Relaxed surfaces of Ba7In4Zn2Sn6Br2 (R-3m)

Miller indices refer to the conventional cell with roughly a = 4.9 Å, c = 104.0 Å. A slab's termination, or an adsorbate's site, needn't be the most stable one. Unless it was free, the lattice is the bulk crystal's, which may come from another functional.

A (1 1 -2 12) slab (35 Ba, 10 Br, 20 In, 30 Sn and 10 Zn atoms), relaxed in r2SCAN+rVV10 with the first 41 atoms held:
105
Lattice="8.3881 0 0 2.796 36.3383 0 0 0 27.1317" pbc="T T F"
Br 8.388 18.012 11.546
Sn 4.194 26.899 11.491
Ba 4.194 9.027 11.573
In 9.786 27.696 11.711
Sn 2.796 0.869 11.829
Ba 2.796 19.451 11.943
In 5.592 1.667 12.05
Sn 1.398 11.317 12.206
Zn 6.99 11.27 12.193
Ba 6.99 29.572 12.23
Ba 8.388 3.539 12.568
Sn 5.592 21.794 12.591
Zn 8.388 21.842 12.605
In 9.786 31.444 12.748
Ba 4.194 13.661 12.855
Sn 4.194 32.243 12.969
In 5.592 5.415 13.087
Ba 2.796 24.085 13.225
Sn 2.796 6.212 13.307
Br 6.99 15.099 13.252
Ba 6.99 34.402 13.566
Sn 8.388 26.253 13.825
Ba 8.388 8.381 13.907
Br 4.194 17.366 13.879
In 5.592 27.051 14.045
Sn 6.99 0.223 14.163
Ba 6.99 18.805 14.277
In 1.398 1.022 14.384
Zn 2.796 10.624 14.527
Sn 5.592 10.672 14.54
Ba 2.796 28.927 14.564
Ba 4.194 2.893 14.902
Sn 9.786 21.149 14.925
Zn 4.194 21.196 14.938
In 5.592 30.799 15.082
Ba 8.388 13.015 15.188
Sn 8.388 31.597 15.303
In 1.398 4.769 15.42
Sn 6.99 5.567 15.641
Br 2.796 14.454 15.586
Ba 6.99 23.439 15.559
Ba 8.33 4.942 7.923
Br 7.654 16.114 8.029
Sn 5.612 23.814 8.043
Sn 4.35 33.296 8.039
In 5.528 7.329 8.28
In 9.939 33.71 8.268
Sn 2.695 7.318 8.444
Ba 4.718 15.23 8.451
Ba 2.652 25.336 8.547
Zn 8.098 23.316 8.655
Ba 6.965 35.741 8.811
In 5.743 26.98 8.869
Br 4.407 18.463 9.071
Sn 8.499 27.579 9.14
Ba 8.364 9.58 9.186
Sn 6.928 1.805 9.459
In 1.396 2.127 9.551
Ba 6.968 20.228 9.627
Ba 2.742 30.197 9.606
Sn 5.709 12.102 9.903
Ba 4.236 4.194 10.032
Zn 3.094 11.89 10.179
Sn 9.908 22.373 10.327
Zn 4.299 22.76 10.306
In 5.548 32.548 10.447
Ba 8.404 14.315 10.567
Sn 8.405 32.797 10.588
In 1.432 6.297 10.801
Sn 6.943 6.756 10.906
Br 2.822 15.753 10.86
Ba 7.012 24.76 11.265
Ba 2.777 35.176 11.254
Ba 4.172 7.706 15.866
Ba 2.815 33.628 15.878
Sn 4.241 25.71 16.226
Br 8.363 16.713 16.272
In 9.752 26.169 16.33
Sn 5.576 36.007 16.544
Ba 2.78 18.151 16.564
In 8.432 36.256 16.684
Zn 6.886 9.706 16.826
Sn 1.277 10.093 16.805
Zn 8.09 20.576 16.952
Ba 6.948 28.272 17.099
Sn 5.475 20.364 17.229
Ba 8.442 2.269 17.525
Ba 4.216 12.238 17.505
In 9.788 30.339 17.581
Sn 4.256 30.661 17.673
Ba 2.82 22.886 17.946
Sn 2.685 4.886 17.991
Br 6.777 14.003 18.061
In 5.441 5.486 18.263
Ba 7.015 33.063 18.321
Zn 3.086 9.149 18.477
Ba 8.533 7.13 18.584
Ba 6.466 17.236 18.681
Sn 8.489 25.148 18.687
In 5.656 25.136 18.851
In 4.041 35.094 18.864
Sn 5.572 8.652 19.089
Br 3.53 16.352 19.103
Sn 9.631 35.508 19.092
Ba 2.854 27.524 19.209

A (1 1 -2 12) slab (35 Ba, 10 Br, 20 In, 30 Sn and 10 Zn atoms), relaxed in r2SCAN+rVV10 with the first 37 atoms held:
105
Lattice="8.3881 0 0 2.796 36.3383 0 0 0 27.2104" pbc="T T F"
Ba 4.194 4.184 11.57
Sn 9.786 22.439 11.593
Zn 4.194 22.487 11.606
In 5.592 32.09 11.75
Ba 8.388 14.306 11.856
Sn 8.388 32.888 11.97
In 1.398 6.06 12.088
Ba 6.99 24.73 12.227
Sn 6.99 6.858 12.309
Br 2.796 15.745 12.254
Ba 2.796 35.047 12.568
Sn 4.194 26.899 12.827
Ba 4.194 9.027 12.909
Br 8.388 18.012 12.881
In 9.786 27.696 13.047
Sn 2.796 0.869 13.165
Ba 2.796 19.451 13.279
In 5.592 1.667 13.386
Sn 1.398 11.317 13.542
Zn 6.99 11.27 13.529
Ba 6.99 29.572 13.566
Ba 8.388 3.539 13.903
Sn 5.592 21.794 13.927
Zn 8.388 21.842 13.94
In 9.786 31.444 14.084
Ba 4.194 13.661 14.19
Sn 4.194 32.243 14.304
In 5.592 5.415 14.422
Sn 2.796 6.212 14.643
Br 6.99 15.099 14.588
Ba 2.796 24.085 14.561
Ba 6.99 34.402 14.902
Ba 8.388 8.381 15.243
Br 4.194 17.366 15.215
Sn 8.388 26.253 15.16
In 5.592 27.051 15.381
Sn 6.99 0.223 15.499
Br 8.189 20.301 7.905
Sn 4.311 28.369 7.999
Ba 0.115 0.064 8.059
In 5.587 2.748 8.406
Ba 4.087 10.158 8.436
Sn 2.779 2.305 8.469
In 9.988 28.824 8.452
Ba 2.725 21.014 8.652
Ba 6.828 30.987 8.66
Sn 1.556 12.519 8.895
Ba 8.61 4.867 8.971
Sn 5.374 23.066 9.34
Zn 7.408 12.364 9.365
In 9.742 33.32 9.355
Ba 4.139 14.974 9.557
Sn 4.217 33.47 9.581
In 5.68 7.135 9.689
Br 6.983 16.387 9.737
Zn 7.885 22.704 9.752
Sn 2.837 7.318 9.919
Ba 2.862 25.474 9.894
Br 3.765 18.438 10.079
Ba 6.957 35.695 10.199
Sn 8.302 27.635 10.445
Ba 8.509 9.474 10.585
Ba 6.773 19.684 10.716
In 5.489 28.381 10.662
Sn 6.938 1.679 10.827
In 1.406 2.178 10.986
Zn 2.678 11.874 11.235
Sn 5.518 12.005 11.217
Ba 2.73 30.388 11.188
In 1.399 0.582 15.649
Ba 7.047 18.578 15.663
Zn 2.721 10.649 15.801
Sn 5.555 10.722 15.805
Ba 2.753 28.804 15.919
Ba 3.955 2.883 16.047
Sn 9.862 21.065 16.227
Zn 4.342 21.19 16.215
In 5.516 30.849 16.485
Sn 8.34 31.522 16.684
Ba 8.602 13.42 16.765
Ba 6.882 23.605 16.86
In 1.398 5.141 16.952
Sn 6.952 5.385 17.044
Br 3.236 14.668 17.369
Ba 2.843 33.72 17.352
Ba 4.155 7.617 17.622
Sn 4.177 25.757 17.551
Zn 7.455 10.417 17.678
In 9.703 25.97 17.802
Br 8.422 16.634 17.855
Ba 2.865 18.139 17.923
Sn 5.545 36.047 17.949
In 5.529 0.501 18.085
Sn 1.596 10.032 18.084
Zn 7.968 20.705 18.056
Ba 6.787 28.21 18.497
Sn 5.451 20.526 18.556
In 9.978 30.24 18.694
Ba 0.249 2.149 18.847
Ba 4.238 12.076 18.774
In 5.374 3.782 18.893
Ba 2.93 22.915 19.001
Sn 4.305 30.802 19.11
Sn 2.706 4.662 19.4
Br 7.174 12.702 19.554
